Relaxed structures from a DFT study of AlH(N(CH3)3) adsorbed on W(110)

They can include metastable forms and reference structures, such as a clean host or a free molecule. Learned potentials proposed many of the starting structures, and made any amorphous part.

A slab (AlC3H10NW64), relaxed in rev-vdW-DF2 with the first 32 atoms held:
79
Lattice="10.9878 0 0 -3.6626 10.3594 0 0 0 25" pbc="T T F"
W 0 0 6
W 2.747 0 6
W 5.494 0 6
W 8.241 0 6
W -0.916 2.59 6
W 1.831 2.59 6
W 4.578 2.59 6
W 7.325 2.59 6
W -1.831 5.18 6
W 0.916 5.18 6
W 3.663 5.18 6
W 6.41 5.18 6
W -2.747 7.769 6
W 0 7.769 6
W 2.747 7.769 6
W 5.494 7.769 6
W 0.916 1.295 8.243
W 3.663 1.295 8.243
W 6.41 1.295 8.243
W 9.156 1.295 8.243
W 0 3.885 8.243
W 2.747 3.885 8.243
W 5.494 3.885 8.243
W 8.241 3.885 8.243
W -0.916 6.475 8.243
W 1.831 6.475 8.243
W 4.578 6.475 8.243
W 7.325 6.475 8.243
W -1.831 9.064 8.243
W 0.916 9.064 8.243
W 3.663 9.064 8.243
W 6.41 9.064 8.243
W 2.758 0.015 10.468
W 5.504 -0.001 10.49
W -0.916 2.588 10.486
W 1.828 2.599 10.49
W 4.576 2.586 10.493
W 7.329 2.584 10.49
W 0.906 5.186 10.492
W 3.656 5.181 10.491
W 6.399 5.164 10.464
W 9.154 5.176 10.493
W -0.007 7.776 10.493
W 2.745 7.769 10.486
W 5.491 7.766 10.493
W 8.239 7.768 10.475
W -3.654 10.355 10.493
W 4.588 10.352 10.493
W 0.909 1.323 12.649
W 3.676 1.314 12.642
W 0.945 9.067 12.649
W 6.419 1.297 12.662
W 9.167 1.278 12.667
W -0.006 3.89 12.666
W 2.746 3.894 12.662
W 5.499 3.893 12.653
W 8.252 3.87 12.666
W 7.284 6.414 12.661
W -0.931 6.455 12.698
W 1.811 6.479 12.666
W 4.561 6.481 12.665
W 6.397 9.045 12.701
W -1.789 9.124 12.704
W 3.669 9.061 12.667
H -1.711 9.195 14.548
Al 8.214 7.757 14.609
N 8.22 7.719 16.624
H 7.739 5.654 16.677
H -0.984 6.572 16.673
H 6.336 6.75 16.713
H -0.742 8.34 16.729
H 6.676 9.167 16.744
H -2.655 9.831 16.772
C 7.357 6.599 17.086
C -1.369 7.513 17.088
C 7.693 9.015 17.13
H 7.356 6.562 18.188
H -1.343 7.473 18.19
H 7.676 9.006 18.232

A slab (AlC3H10NW64), relaxed in rev-vdW-DF2 with the first 32 atoms held:
79
Lattice="10.9878 0 0 -3.6626 10.3594 0 0 0 25" pbc="T T F"
W 0 0 6
W 2.747 0 6
W 5.494 0 6
W 8.241 0 6
W -0.916 2.59 6
W 1.831 2.59 6
W 4.578 2.59 6
W 7.325 2.59 6
W -1.831 5.18 6
W 0.916 5.18 6
W 3.663 5.18 6
W 6.41 5.18 6
W -2.747 7.769 6
W 0 7.769 6
W 2.747 7.769 6
W 5.494 7.769 6
W 0.916 1.295 8.243
W 3.663 1.295 8.243
W 6.41 1.295 8.243
W 9.156 1.295 8.243
W 0 3.885 8.243
W 2.747 3.885 8.243
W 5.494 3.885 8.243
W 8.241 3.885 8.243
W -0.916 6.475 8.243
W 1.831 6.475 8.243
W 4.578 6.475 8.243
W 7.325 6.475 8.243
W -1.831 9.064 8.243
W 0.916 9.064 8.243
W 3.663 9.064 8.243
W 6.41 9.064 8.243
W 0.002 0.003 10.494
W 2.758 0.016 10.464
W -0.915 2.592 10.486
W 1.828 2.596 10.49
W 4.581 2.594 10.493
W 7.329 2.581 10.49
W 0.906 5.187 10.493
W 3.653 5.18 10.49
W 6.399 5.164 10.468
W 9.148 5.184 10.493
W -2.744 7.771 10.475
W 0.004 7.773 10.493
W 2.749 7.771 10.486
W 5.501 7.764 10.493
W 1.838 10.358 10.491
W 4.588 10.353 10.492
W 5.48 3.865 12.642
W 8.248 3.857 12.649
W 4.548 6.472 12.649
W 0.905 1.311 12.667
W 3.657 1.287 12.653
W 6.411 1.286 12.662
W 9.162 1.29 12.666
W -0.01 3.901 12.668
W 2.738 3.882 12.662
W 7.282 6.416 12.705
W -0.903 6.491 12.702
W 1.825 6.477 12.667
W -1.791 9.126 12.66
W 0.933 9.057 12.664
W 3.683 9.06 12.666
W 6.427 9.085 12.696
H 7.167 6.375 14.548
Al -2.692 7.762 14.609
N -2.716 7.827 16.623
H 6.633 9.174 16.627
H -2.001 9.824 16.645
H 6.186 7.446 16.701
H -0.734 8.575 16.733
H 7.914 5.746 16.808
H -1.351 6.214 16.79
C 6.899 8.2 17.061
C -1.738 8.851 17.081
C 8.64 6.49 17.16
H 6.86 8.258 18.161
H -1.754 8.912 18.182
H 8.646 6.518 18.262

A slab (AlC3H10NW64), relaxed in rev-vdW-DF2 with the first 32 atoms held:
79
Lattice="10.9878 0 0 -3.6626 10.3594 0 0 0 25" pbc="T T F"
W 0 0 6
W 2.747 0 6
W 5.494 0 6
W 8.241 0 6
W -0.916 2.59 6
W 1.831 2.59 6
W 4.578 2.59 6
W 7.325 2.59 6
W -1.831 5.18 6
W 0.916 5.18 6
W 3.663 5.18 6
W 6.41 5.18 6
W -2.747 7.769 6
W 0 7.769 6
W 2.747 7.769 6
W 5.494 7.769 6
W 0.916 1.295 8.243
W 3.663 1.295 8.243
W 6.41 1.295 8.243
W 9.156 1.295 8.243
W 0 3.885 8.243
W 2.747 3.885 8.243
W 5.494 3.885 8.243
W 8.241 3.885 8.243
W -0.916 6.475 8.243
W 1.831 6.475 8.243
W 4.578 6.475 8.243
W 7.325 6.475 8.243
W -1.831 9.064 8.243
W 0.916 9.064 8.243
W 3.663 9.064 8.243
W 6.41 9.064 8.243
W 2.737 0 10.49
W 8.233 0.005 10.492
W 10.978 0.007 10.492
W -0.913 2.593 10.493
W 1.833 2.591 10.486
W 4.586 2.584 10.493
W 7.327 2.592 10.475
W -1.82 5.195 10.464
W 0.923 5.178 10.49
W 3.673 5.173 10.493
W 6.412 5.183 10.494
W 0.003 7.773 10.493
W 2.751 7.761 10.49
W 5.494 7.771 10.486
W 8.237 7.775 10.491
W 1.821 10.344 10.468
W 3.634 1.292 12.649
W 0.902 9.045 12.642
W 3.67 9.036 12.649
W 6.368 1.236 12.705
W 0.909 1.298 12.666
W 9.17 1.315 12.697
W 0.018 3.879 12.666
W 2.767 3.881 12.667
W 5.509 3.903 12.702
W 8.284 3.945 12.661
W -0.921 6.467 12.653
W 1.833 6.465 12.662
W 4.584 6.47 12.666
W 7.314 6.49 12.665
W -1.84 9.063 12.662
W 6.4 9.082 12.667
H 6.318 1.145 14.55
Al 7.343 2.611 14.61
H 9.072 1.202 16.578
N 7.452 2.573 16.622
H 9.291 3.631 16.638
H 7.455 0.452 16.683
H 7.838 4.657 16.738
H 5.472 1.844 16.828
H 5.623 3.624 16.836
C 8.076 1.286 17.036
C 8.29 3.716 17.08
C 6.08 2.687 17.183
H 8.164 1.251 18.134
H 8.358 3.707 18.18
H 6.123 2.679 18.285
